Relaxed crystal structures

BaSrMgP2 (Cmc21), relaxed in LAK:
{"group": "Cmc2_1", "cell": {"a": 4.385, "b": 16.249, "c": 8.164}, "sites": [["Ba", "4a", 0, 0.0509, 0], ["Sr", "4a", 0, 0.2019, 0.3407], ["Mg", "4a", 0, 0.4033, 0.1384], ["P", "4a", 0, 0.1763, 0.7055], ["P", "4a", 0, 0.4436, 0.8125]]}

Ba16Sr16Mg15SiP32 (Cm), relaxed in LAK:
{"group": "Cm", "cell": {"a": 16.18, "b": 17.44, "c": 16.593, "beta": 89.15}, "sites": [["Ba", "2a", 0, 0, 0.0459], ["Ba", "4b", -0.0005, 0.2503, 0.0485], ["Ba", "2a", 0, 0.5, 0.0509], ["Ba", "2a", 0.2508, 0, 0.9515], ["Ba", "4b", 0.2513, 0.2489, 0.9514], ["Ba", "2a", 0.2512, 0.5, 0.9514], ["Ba", "4b", 0.0066, 0.1128, 0.5408], ["Ba", "4b", 0.0012, 0.3745, 0.5472], ["Ba", "4b", 0.2415, 0.1136, 0.456], ["Ba", "4b", 0.2512, 0.3744, 0.4525], ["Sr", "2a", 0.1674, 0, 0.1984], ["Sr", "4b", 0.1675, 0.2492, 0.2003], ["Sr", "2a", 0.1698, 0.5, 0.2021], ["Sr", "2a", 0.4245, 0, 0.8001], ["Sr", "4b", 0.423, 0.2516, 0.7969], ["Sr", "2a", 0.4226, 0.5, 0.7969], ["Sr", "4b", 0.1749, 0.1262, 0.7095], ["Sr", "4b", 0.1689, 0.3713, 0.7036], ["Sr", "4b", 0.4179, 0.1262, 0.2992], ["Sr", "4b", 0.4144, 0.3742, 0.2886], ["Si", "2a", 0.0501, 0, 0.3869], ["Mg", "4b", 0.0641, 0.2483, 0.4029], ["Mg", "2a", 0.0655, 0.5, 0.3981], ["Mg", "2a", 0.321, 0, 0.6141], ["Mg", "4b", 0.3235, 0.2488, 0.5944], ["Mg", "2a", 0.3071, 0.5, 0.6133], ["Mg", "4b", 0.0687, 0.1253, 0.9041], ["Mg", "4b", 0.0697, 0.3757, 0.904], ["Mg", "4b", 0.3182, 0.1239, 0.0977], ["Mg", "4b", 0.3171, 0.3744, 0.0945], ["P", "2a", 0.3528, 0, 0.1775], ["P", "4b", 0.3514, 0.2489, 0.1737], ["P", "2a", 0.3521, 0.5, 0.1685], ["P", "2a", 0.1046, 0, 0.8311], ["P", "4b", 0.1061, 0.2504, 0.8284], ["P", "2a", 0.1079, 0.5, 0.8257], ["P", "4b", 0.3622, 0.1281, 0.6799], ["P", "4b", 0.3567, 0.3753, 0.6726], ["P", "4b", 0.0947, 0.1158, 0.3233], ["P", "4b", 0.105, 0.3723, 0.3253], ["P", "2a", 0.4071, 0, 0.4402], ["P", "4b", 0.4046, 0.2506, 0.4427], ["P", "2a", 0.4081, 0.5, 0.415], ["P", "2a", 0.1689, 0, 0.5885], ["P", "4b", 0.1559, 0.2472, 0.5577], ["P", "2a", 0.1567, 0.5, 0.5609], ["P", "4b", 0.4069, 0.1244, 0.9436], ["P", "4b", 0.4056, 0.3743, 0.9414], ["P", "4b", 0.1553, 0.125, 0.0591], ["P", "4b", 0.1551, 0.3745, 0.0587]]}
